Relaxed structures: Ag(111) on Al-ended Nb2AlC(0001) (211 MAX structure)

The metal film is strained to fit the substrate, and the learned potential PET-MAD placed it. DFT then relaxed the substrate's upper half and the film's two nearest planes, with the rest of the film rigid.

The substrate's slab alone (20 Al, 20 C and 40 Nb atoms), relaxed in r2SCAN+rVV10:
80
Lattice="0 5.3676 0 -15.4948 0 0 0 0 32.1704" pbc="T T F"
Nb -12.394 1.791 5.5
Nb -9.296 1.791 5.5
Nb -6.196 1.791 5.5
Nb -3.098 1.791 5.5
Nb 0.001 1.791 5.5
Nb -13.944 4.475 5.5
Nb -10.845 4.475 5.5
Nb -7.746 4.475 5.5
Nb -4.647 4.475 5.5
Nb -1.548 4.475 5.5
C -12.395 0.002 6.677
C -9.296 0.002 6.677
C -6.197 0.002 6.677
C -3.098 0.002 6.677
C 0.001 0.002 6.677
C -13.944 2.686 6.677
C -10.845 2.686 6.677
C -7.746 2.686 6.677
C -4.647 2.686 6.677
C -1.548 2.686 6.677
Nb -13.945 0.896 7.939
Nb -10.846 0.896 7.939
Nb -7.747 0.896 7.939
Nb -4.648 0.896 7.939
Nb -1.549 0.896 7.939
Nb -12.395 3.58 7.939
Nb -9.296 3.58 7.939
Nb -6.197 3.58 7.939
Nb -3.099 3.58 7.939
Nb 0 3.58 7.939
Al -12.396 1.789 10.19
Al -9.297 1.789 10.19
Al -6.198 1.789 10.19
Al -3.099 1.789 10.19
Al 0 1.789 10.19
Al -13.945 4.473 10.19
Al -10.846 4.473 10.19
Al -7.747 4.473 10.19
Al -4.648 4.473 10.19
Al -1.549 4.473 10.19
Nb -13.947 0.894 12.413
Nb -10.846 0.894 12.414
Nb -7.748 0.894 12.412
Nb -4.65 0.893 12.412
Nb -1.548 0.893 12.412
Nb -12.397 3.578 12.413
Nb -9.299 3.576 12.412
Nb -6.197 3.576 12.411
Nb -3.099 3.578 12.412
Nb 0 3.578 12.414
C -9.301 0.003 13.66
C -6.197 0.003 13.659
C -0.001 0.001 13.666
C -13.95 2.685 13.66
C -10.846 2.685 13.665
C -7.747 2.679 13.658
C -4.651 2.685 13.661
C -1.546 2.686 13.66
C -12.394 5.367 13.66
C -3.102 5.365 13.658
Nb -12.401 1.79 14.907
Nb -9.295 1.791 14.921
Nb -6.198 1.791 14.922
Nb -3.096 1.789 14.902
Nb -0.002 1.795 14.922
Nb -13.941 4.474 14.913
Nb -10.845 4.478 14.921
Nb -7.749 4.471 14.897
Nb -4.651 4.477 14.919
Nb -1.556 4.474 14.916
Al -7.736 0.843 17.115
Al -13.978 0.86 17.125
Al -4.613 0.932 17.121
Al -1.533 0.873 17.124
Al -10.871 0.952 17.118
Al -12.356 3.538 17.122
Al -3.142 3.536 17.117
Al -15.492 3.647 17.113
Al -9.293 3.581 17.124
Al -6.222 3.594 17.121

The substrate's slab alone (20 Al, 20 C and 40 Nb atoms), relaxed in r2SCAN+rVV10:
80
Lattice="0 5.3676 0 -15.4948 0 0 0 0 32.1704" pbc="T T F"
Nb -12.394 1.791 5.5
Nb -9.296 1.791 5.5
Nb -6.196 1.791 5.5
Nb -3.098 1.791 5.5
Nb 0.001 1.791 5.5
Nb -13.944 4.475 5.5
Nb -10.845 4.475 5.5
Nb -7.746 4.475 5.5
Nb -4.647 4.475 5.5
Nb -1.548 4.475 5.5
C -12.395 0.002 6.677
C -9.296 0.002 6.677
C -6.197 0.002 6.677
C -3.098 0.002 6.677
C 0.001 0.002 6.677
C -13.944 2.686 6.677
C -10.845 2.686 6.677
C -7.746 2.686 6.677
C -4.647 2.686 6.677
C -1.548 2.686 6.677
Nb -13.945 0.896 7.939
Nb -10.846 0.896 7.939
Nb -7.747 0.896 7.939
Nb -4.648 0.896 7.939
Nb -1.549 0.896 7.939
Nb -12.395 3.58 7.939
Nb -9.296 3.58 7.939
Nb -6.197 3.58 7.939
Nb -3.099 3.58 7.939
Nb 0 3.58 7.939
Al -12.396 1.789 10.19
Al -9.297 1.789 10.19
Al -6.198 1.789 10.19
Al -3.099 1.789 10.19
Al 0 1.789 10.19
Al -13.945 4.473 10.19
Al -10.846 4.473 10.19
Al -7.747 4.473 10.19
Al -4.648 4.473 10.19
Al -1.549 4.473 10.19
Nb -13.945 0.895 12.423
Nb -10.846 0.895 12.423
Nb -7.747 0.895 12.423
Nb -4.648 0.895 12.423
Nb -1.549 0.895 12.423
Nb -12.396 3.578 12.423
Nb -9.297 3.578 12.423
Nb -6.198 3.578 12.423
Nb -3.099 3.578 12.423
Nb 0 3.578 12.423
C -12.395 0 13.669
C -9.296 0 13.669
C -6.197 0 13.669
C -3.098 0 13.669
C 0.001 0 13.669
C -13.944 2.683 13.669
C -10.845 2.683 13.669
C -7.746 2.683 13.669
C -4.647 2.683 13.669
C -1.548 2.683 13.669
Nb -15.492 1.788 14.922
Nb -12.393 1.788 14.922
Nb -9.294 1.788 14.922
Nb -6.195 1.788 14.922
Nb -3.096 1.788 14.922
Nb -13.943 4.472 14.922
Nb -10.844 4.472 14.922
Nb -7.745 4.472 14.922
Nb -4.646 4.472 14.922
Nb -1.547 4.472 14.922
Al -13.945 0.894 17.129
Al -10.846 0.894 17.129
Al -7.747 0.894 17.129
Al -4.648 0.894 17.129
Al -1.549 0.894 17.129
Al -12.396 3.578 17.129
Al -9.297 3.578 17.129
Al -6.198 3.578 17.129
Al -3.099 3.578 17.129
Al 0 3.578 17.129

The strained film alone (48 Ag atoms), relaxed in r2SCAN+rVV10:
48
Lattice="0 5.3676 0 -15.4948 0 0 0 0 32.1704" pbc="T T F"
Ag -15.488 0.153 19.292
Ag -10.322 0.153 19.292
Ag -5.158 0.153 19.292
Ag -12.905 1.495 19.292
Ag -7.74 1.495 19.292
Ag -2.575 1.495 19.292
Ag -15.488 2.837 19.292
Ag -10.322 2.837 19.292
Ag -5.158 2.837 19.292
Ag -12.905 4.179 19.292
Ag -7.74 4.179 19.292
Ag -2.575 4.179 19.292
Ag -13.873 0.152 21.676
Ag -8.708 0.152 21.676
Ag -3.544 0.152 21.676
Ag -11.291 1.494 21.676
Ag -6.126 1.494 21.676
Ag -0.961 1.494 21.676
Ag -13.873 2.836 21.676
Ag -8.708 2.836 21.676
Ag -3.544 2.836 21.676
Ag -11.291 4.178 21.676
Ag -6.126 4.178 21.676
Ag -0.961 4.178 21.676
Ag -12.256 0.152 24.046
Ag -7.091 0.152 24.046
Ag -1.926 0.152 24.046
Ag -14.838 1.494 24.046
Ag -9.673 1.494 24.046
Ag -4.508 1.494 24.046
Ag -12.256 2.836 24.046
Ag -7.091 2.836 24.046
Ag -1.926 2.836 24.046
Ag -14.838 4.178 24.046
Ag -9.673 4.178 24.046
Ag -4.508 4.178 24.046
Ag -10.534 0.152 26.399
Ag -5.369 0.152 26.399
Ag -0.204 0.152 26.399
Ag -13.116 1.494 26.399
Ag -7.951 1.494 26.399
Ag -2.787 1.494 26.399
Ag -10.534 2.836 26.399
Ag -5.369 2.836 26.399
Ag -0.204 2.836 26.399
Ag -13.116 4.178 26.399
Ag -7.951 4.178 26.399
Ag -2.787 4.178 26.399
